Relaxed structures: Na3Sb

Biaxial strain was applied to Na3Sb in the (001) plane. Positive strain is tensile. The atoms and the rest of the lattice relaxed, so that the only stress is the imposed one.

Na3Sb (Fm-3m), +0.75% biaxial strain in the (001) plane, relaxed in r2SCAN (VASP):
{"group": "I4/mmm", "cell": {"a": 5.301, "c": 7.357}, "sites": [["Na", "2a", 0, 0, 0], ["Na", "4d", 0, 0.5, 0.25], ["Sb", "2b", 0, 0, 0.5]]}

Na3Sb (Fm-3m), +0.75% biaxial strain in the (001) plane, relaxed in PBEsol (Quantum ESPRESSO):
{"group": "I4/mmm", "cell": {"a": 5.311, "c": 7.37}, "sites": [["Na", "2a", 0, 0, 0], ["Na", "4d", 0, 0.5, 0.25], ["Sb", "2b", 0, 0, 0.5]]}

Na3Sb (Fm-3m), +0.75% biaxial strain in the (001) plane, relaxed in LDA (VASP):
{"group": "I4/mmm", "cell": {"a": 5.201, "c": 7.219}, "sites": [["Na", "2a", 0, 0, 0], ["Na", "4d", 0, 0.5, 0.25], ["Sb", "2b", 0, 0, 0.5]]}

Na3Sb (Fm-3m), +1.5% biaxial strain in the (001) plane, relaxed in r2SCAN (VASP):
{"group": "I4/mmm", "cell": {"a": 5.341, "c": 7.295}, "sites": [["Na", "2a", 0, 0, 0], ["Na", "4d", 0, 0.5, 0.25], ["Sb", "2b", 0, 0, 0.5]]}

Na3Sb (Fm-3m), +1.5% biaxial strain in the (001) plane, relaxed in PBEsol (Quantum ESPRESSO):
{"group": "I4/mmm", "cell": {"a": 5.35, "c": 7.291}, "sites": [["Na", "2a", 0, 0, 0], ["Na", "4d", 0, 0.5, 0.25], ["Sb", "2b", 0, 0, 0.5]]}

Na3Sb (Fm-3m), +1.5% biaxial strain in the (001) plane, relaxed in LDA (VASP):
{"group": "I4/mmm", "cell": {"a": 5.24, "c": 7.138}, "sites": [["Na", "2a", 0, 0, 0], ["Na", "4d", 0, 0.5, 0.25], ["Sb", "2b", 0, 0, 0.5]]}

Na3Sb (Fm-3m), +2.25% biaxial strain in the (001) plane, relaxed in r2SCAN (VASP):
{"group": "I4/mmm", "cell": {"a": 5.38, "c": 7.232}, "sites": [["Na", "2a", 0, 0, 0], ["Na", "4d", 0, 0.5, 0.25], ["Sb", "2b", 0, 0, 0.5]]}

Na3Sb (Fm-3m), +2.25% biaxial strain in the (001) plane, relaxed in PBEsol (Quantum ESPRESSO):
{"group": "I4/mmm", "cell": {"a": 5.39, "c": 7.214}, "sites": [["Na", "2a", 0, 0, 0], ["Na", "4d", 0, 0.5, 0.25], ["Sb", "2b", 0, 0, 0.5]]}

Na3Sb (Fm-3m), +2.25% biaxial strain in the (001) plane, relaxed in LDA (VASP):
{"group": "I4/mmm", "cell": {"a": 5.279, "c": 7.063}, "sites": [["Na", "2a", 0, 0, 0], ["Na", "4d", 0, 0.5, 0.25], ["Sb", "2b", 0, 0, 0.5]]}

Na3Sb (Fm-3m), +2.25% biaxial strain in the (001) plane, other dimensions held, relaxed in r2SCAN (VASP):
{"group": "I4/mmm", "cell": {"a": 5.38, "c": 7.441}, "sites": [["Na", "2a", 0, 0, 0], ["Na", "4d", 0, 0.5, 0.25], ["Sb", "2b", 0, 0, 0.5]]}

Na3Sb (Fm-3m), +2.25% biaxial strain in the (001) plane, other dimensions held, relaxed in PBEsol (Quantum ESPRESSO):
{"group": "I4/mmm", "cell": {"a": 5.39, "c": 7.454}, "sites": [["Na", "2a", 0, 0, 0], ["Na", "4d", 0, 0.5, 0.25], ["Sb", "2b", 0, 0, 0.5]]}

Na3Sb (Fm-3m), +2.25% biaxial strain in the (001) plane, other dimensions held, relaxed in LDA (VASP):
{"group": "I4/mmm", "cell": {"a": 5.279, "c": 7.301}, "sites": [["Na", "2a", 0, 0, 0], ["Na", "4d", 0, 0.5, 0.25], ["Sb", "2b", 0, 0, 0.5]]}
